Relaxed structures: In0.3125Ga0.6875As0.375Sb0.625/In0.25Al0.75As0.25Sb0.75 on InAs(001)

Each layer is strained to the substrate's lattice, and an alloy is one quasirandom cell.

A superlattice of the two layers (Al17As19Ga18In13Sb29), relaxed in r2SCAN:
96
Lattice="8.6069 0 0 0 8.6069 0 0 0 36.6861" pbc="T T T"
Ga 4.216 0.034 0.612
Ga 4.257 4.257 0.662
Ga 0.12 0.001 0.787
Ga 0.058 4.295 0.893
As 2.216 0.096 2.121
Sb 6.42 0 2.16
As 2.227 4.19 2.153
Sb 6.382 4.298 2.28
Ga 2.214 2.125 3.621
In 2.27 6.463 3.58
Ga 6.31 6.493 3.722
Ga 6.417 2.11 3.771
As 0.032 2.139 5
As 4.292 2.051 5.141
Sb 8.522 6.452 5.118
As 4.37 6.553 5.209
Ga 4.329 0.008 6.625
In 4.337 4.292 6.628
In 8.582 0.125 6.709
In 8.572 4.164 6.708
Sb 2.268 8.558 8.264
Sb 6.338 0.05 8.396
Sb 2.177 4.364 8.37
Sb 6.421 4.256 8.504
Ga 2.173 6.496 9.897
In 2.267 2.122 9.995
Ga 6.437 6.486 9.961
Ga 6.313 2.124 10.073
Sb 8.535 2.116 11.536
Sb 0.04 6.5 11.487
Sb 4.269 6.475 11.522
As 4.356 2.137 11.587
Ga 4.252 0.116 13.035
Ga 4.234 4.195 12.971
Ga 0.091 4.302 13.008
Ga 0.065 0.013 13.119
As 2.173 4.196 14.395
As 2.181 0.136 14.454
Sb 6.45 4.297 14.454
Sb 6.435 0.027 14.607
In 2.24 6.456 15.842
Ga 2.149 2.185 15.93
Ga 6.339 6.397 16.015
Ga 6.476 2.237 16.105
As 0.047 2.265 17.43
As 4.271 2.273 17.361
As 4.351 6.361 17.443
Sb 8.539 6.377 17.457
In 4.379 0.036 18.826
Al 4.226 4.297 18.843
In 8.497 0.109 18.995
Al 0.109 4.215 18.994
Sb 6.409 4.253 20.416
As 2.224 4.373 20.358
Sb 2.199 8.533 20.52
As 6.37 0.036 20.585
Al 6.343 6.515 21.905
Al 6.322 2.08 22.001
In 2.275 2.27 22.001
Al 2.277 6.317 21.95
As 4.333 6.428 23.413
Sb 8.593 6.434 23.384
Sb 8.52 2.151 23.517
As 4.406 2.151 23.572
Al 4.359 4.325 24.851
Al 4.332 8.563 24.855
Al 8.569 4.331 25.005
Al 8.598 8.56 25.004
Sb 2.195 4.378 26.435
Sb 6.422 4.314 26.536
Sb 2.197 8.515 26.464
Sb 6.428 8.594 26.569
In 2.165 2.147 28.134
Al 6.445 2.189 28.134
Al 2.171 6.442 28.117
Al 6.444 6.42 28.125
Sb 4.315 6.373 29.688
Sb 8.599 6.378 29.683
Sb 4.394 2.239 29.804
Sb 8.521 2.235 29.806
Al 4.24 4.35 31.397
Al 0.068 4.355 31.423
In 4.423 8.571 31.4
In 8.454 8.566 31.442
As 2.178 4.421 32.802
Sb 6.431 4.334 32.958
Sb 2.158 8.506 32.985
As 6.409 8.574 33.156
In 2.211 2.29 34.398
Al 2.258 6.313 34.447
Al 6.343 2.088 34.471
Al 6.337 6.506 34.558
As 4.349 2.169 35.939
Sb 8.532 2.184 36.005
Sb 0.044 6.411 35.981
As 4.251 6.418 35.956
